Relaxed structures from a DFT study of CCHCHC adsorbed on Ru(10-15)

They can include metastable forms and reference structures, such as a clean host or a free molecule. Learned potentials proposed many of the starting structures, and made any amorphous part.

A slab (C4H2Ru80), relaxed in rev-vdW-DF2 with the first 40 atoms held:
86
Lattice="12.5651 0 0 -1.1695 10.7792 0 0 0 22.5" pbc="T T F"
Ru 6.883 0.747 6
Ru 6.591 3.442 6
Ru 6.299 6.136 6
Ru 6.006 8.831 6
Ru 0.308 0.034 6.134
Ru 0.016 2.728 6.134
Ru -0.276 5.423 6.134
Ru -0.569 8.118 6.134
Ru 4.544 1.856 6.804
Ru 4.252 4.551 6.804
Ru 3.96 7.246 6.804
Ru 3.667 9.941 6.804
Ru 10.535 1.143 6.937
Ru 10.242 3.838 6.937
Ru 9.95 6.533 6.937
Ru 9.657 9.227 6.937
Ru 2.498 0.271 7.607
Ru 2.205 2.966 7.607
Ru 1.913 5.661 7.607
Ru 1.621 8.355 7.607
Ru 8.196 2.252 7.741
Ru 7.903 4.947 7.741
Ru 7.611 7.642 7.741
Ru 7.318 10.337 7.741
Ru 0.159 1.381 8.411
Ru -0.134 4.075 8.411
Ru -0.426 6.77 8.411
Ru -0.718 9.465 8.411
Ru 6.149 0.667 8.544
Ru 5.857 3.362 8.544
Ru 5.564 6.057 8.544
Ru 5.272 8.752 8.544
Ru 10.385 2.49 9.214
Ru 10.092 5.185 9.214
Ru 9.8 7.88 9.214
Ru 9.508 10.574 9.214
Ru 3.81 1.777 9.348
Ru 3.518 4.471 9.348
Ru 3.225 7.166 9.348
Ru 2.933 9.861 9.348
Ru 8.349 0.906 10.012
Ru 8.035 3.589 10.008
Ru 7.738 6.303 9.991
Ru 7.471 8.986 10.016
Ru 1.763 0.188 10.112
Ru 1.478 2.883 10.122
Ru 1.184 5.58 10.122
Ru 0.885 8.276 10.112
Ru 5.995 2.005 10.797
Ru 5.719 4.718 10.811
Ru 5.423 7.4 10.802
Ru 5.116 10.105 10.802
Ru 11.971 1.299 10.943
Ru 11.698 4.014 10.919
Ru 11.409 6.695 10.942
Ru 11.082 9.383 10.957
Ru 3.923 0.42 11.641
Ru 3.628 3.124 11.643
Ru 3.336 5.814 11.647
Ru 3.052 8.517 11.636
Ru 9.362 5.041 11.718
Ru 8.745 10.482 11.742
Ru 9.598 2.414 11.819
Ru 9.064 7.822 11.773
Ru 1.61 1.514 12.321
Ru 1.286 4.229 12.344
Ru 1.027 6.938 12.329
Ru 0.69 9.618 12.335
Ru 7.541 0.81 12.479
Ru 7.208 3.476 12.491
Ru 6.644 8.934 12.483
Ru 6.943 6.205 12.589
Ru 11.862 2.655 13.082
Ru 11.363 8.065 13.116
Ru 11.028 10.757 13.09
Ru 5.292 1.929 13.23
Ru 4.999 4.635 13.235
Ru 11.607 5.35 13.154
C 8.911 6.37 13.197
Ru 4.724 7.33 13.233
Ru 4.425 10.022 13.236
C 10.078 3.818 13.366
C 9.639 6.014 14.4
C 10.051 4.645 14.555
H 9.671 6.689 15.265
H 10.363 4.276 15.538

A slab (C4H2Ru80), relaxed in rev-vdW-DF2 with the first 40 atoms held:
86
Lattice="12.5651 0 0 -1.1695 10.7792 0 0 0 22.5" pbc="T T F"
Ru 6.883 0.747 6
Ru 6.591 3.442 6
Ru 6.299 6.136 6
Ru 6.006 8.831 6
Ru 0.308 0.034 6.134
Ru 0.016 2.728 6.134
Ru -0.276 5.423 6.134
Ru -0.569 8.118 6.134
Ru 4.544 1.856 6.804
Ru 4.252 4.551 6.804
Ru 3.96 7.246 6.804
Ru 3.667 9.941 6.804
Ru 10.535 1.143 6.937
Ru 10.242 3.838 6.937
Ru 9.95 6.533 6.937
Ru 9.657 9.227 6.937
Ru 2.498 0.271 7.607
Ru 2.205 2.966 7.607
Ru 1.913 5.661 7.607
Ru 1.621 8.355 7.607
Ru 8.196 2.252 7.741
Ru 7.903 4.947 7.741
Ru 7.611 7.642 7.741
Ru 7.318 10.337 7.741
Ru 0.159 1.381 8.411
Ru -0.134 4.075 8.411
Ru -0.426 6.77 8.411
Ru -0.718 9.465 8.411
Ru 6.149 0.667 8.544
Ru 5.857 3.362 8.544
Ru 5.564 6.057 8.544
Ru 5.272 8.752 8.544
Ru 10.385 2.49 9.214
Ru 10.092 5.185 9.214
Ru 9.8 7.88 9.214
Ru 9.508 10.574 9.214
Ru 3.81 1.777 9.348
Ru 3.518 4.471 9.348
Ru 3.225 7.166 9.348
Ru 2.933 9.861 9.348
Ru 8.343 0.905 10.011
Ru 8.051 3.601 10.01
Ru 7.732 6.272 9.995
Ru 7.436 9.007 9.996
Ru 1.761 0.188 10.118
Ru 1.474 2.887 10.114
Ru 1.18 5.583 10.12
Ru 0.887 8.276 10.118
Ru 5.989 2.014 10.802
Ru 5.712 4.71 10.804
Ru 5.441 7.407 10.819
Ru 5.126 10.1 10.802
Ru 11.961 1.296 10.947
Ru 11.669 3.993 10.947
Ru 11.4 6.697 10.947
Ru 11.111 9.377 10.947
Ru 3.922 0.428 11.639
Ru 3.636 3.118 11.646
Ru 3.342 5.813 11.639
Ru 9.619 2.407 11.745
Ru 9.032 7.796 11.675
Ru 3.049 8.511 11.65
Ru 9.363 5.074 11.786
Ru 8.771 10.527 11.786
Ru 1.574 1.535 12.33
Ru 1.28 4.227 12.331
Ru 1.005 6.928 12.34
Ru 0.713 9.616 12.341
Ru 7.525 0.853 12.485
Ru 7.241 3.477 12.486
Ru 6.95 6.191 12.594
Ru 6.655 8.92 12.595
Ru 11.889 2.653 13.091
Ru 11.657 5.34 13.106
Ru 11.068 10.759 13.106
Ru 5.297 1.938 13.238
Ru 5.016 4.63 13.236
C 8.932 6.434 13.217
Ru 4.715 7.328 13.235
Ru 11.238 8.034 13.161
C 8.644 9.107 13.216
Ru 4.428 10.028 13.235
C 9.534 7.121 14.354
C 9.379 8.565 14.353
H 9.798 6.6 15.283
H 9.529 9.132 15.281

A slab (C4H2Ru80), relaxed in rev-vdW-DF2 with the first 40 atoms held:
86
Lattice="12.5651 0 0 -1.1695 10.7792 0 0 0 22.5" pbc="T T F"
Ru 6.883 0.747 6
Ru 6.591 3.442 6
Ru 6.299 6.136 6
Ru 6.006 8.831 6
Ru 0.308 0.034 6.134
Ru 0.016 2.728 6.134
Ru -0.276 5.423 6.134
Ru -0.569 8.118 6.134
Ru 4.544 1.856 6.804
Ru 4.252 4.551 6.804
Ru 3.96 7.246 6.804
Ru 3.667 9.941 6.804
Ru 10.535 1.143 6.937
Ru 10.242 3.838 6.937
Ru 9.95 6.533 6.937
Ru 9.657 9.227 6.937
Ru 2.498 0.271 7.607
Ru 2.205 2.966 7.607
Ru 1.913 5.661 7.607
Ru 1.621 8.355 7.607
Ru 8.196 2.252 7.741
Ru 7.903 4.947 7.741
Ru 7.611 7.642 7.741
Ru 7.318 10.337 7.741
Ru 0.159 1.381 8.411
Ru -0.134 4.075 8.411
Ru -0.426 6.77 8.411
Ru -0.718 9.465 8.411
Ru 6.149 0.667 8.544
Ru 5.857 3.362 8.544
Ru 5.564 6.057 8.544
Ru 5.272 8.752 8.544
Ru 10.385 2.49 9.214
Ru 10.092 5.185 9.214
Ru 9.8 7.88 9.214
Ru 9.508 10.574 9.214
Ru 3.81 1.777 9.348
Ru 3.518 4.471 9.348
Ru 3.225 7.166 9.348
Ru 2.933 9.861 9.348
Ru 8.347 0.906 10.01
Ru 8.038 3.594 9.997
Ru 7.745 6.299 9.997
Ru 7.471 8.99 10.011
Ru 1.762 0.191 10.111
Ru 1.474 2.882 10.119
Ru 1.183 5.582 10.123
Ru 0.889 8.279 10.119
Ru 6.004 2.016 10.8
Ru 5.716 4.71 10.808
Ru 5.417 7.405 10.799
Ru 5.122 10.1 10.802
Ru 11.966 1.294 10.947
Ru 11.699 4.004 10.92
Ru 11.409 6.682 10.919
Ru 11.088 9.387 10.948
Ru 3.921 0.423 11.643
Ru 3.623 3.119 11.64
Ru 3.046 8.511 11.639
Ru 3.328 5.815 11.653
Ru 8.745 10.494 11.74
Ru 9.61 2.414 11.807
Ru 9.371 5.109 11.77
Ru 9.027 7.789 11.805
Ru 1.594 1.518 12.325
Ru 1.299 4.226 12.338
Ru 1.006 6.928 12.338
Ru 0.717 9.636 12.325
Ru 7.535 0.807 12.48
Ru 7.22 3.507 12.498
Ru 6.927 6.21 12.496
Ru 6.657 8.915 12.479
Ru 11.88 2.651 13.085
Ru 11.294 8.042 13.086
Ru 11.039 10.74 13.085
Ru 5.298 1.936 13.227
Ru 4.99 4.632 13.229
Ru 11.606 5.348 13.172
Ru 4.713 7.331 13.228
Ru 4.426 10.024 13.234
C 9.955 3.791 13.321
C 9.664 6.521 13.323
C 10.037 4.458 14.594
C 9.884 5.884 14.595
H 10.266 3.927 15.524
H 9.995 6.449 15.527
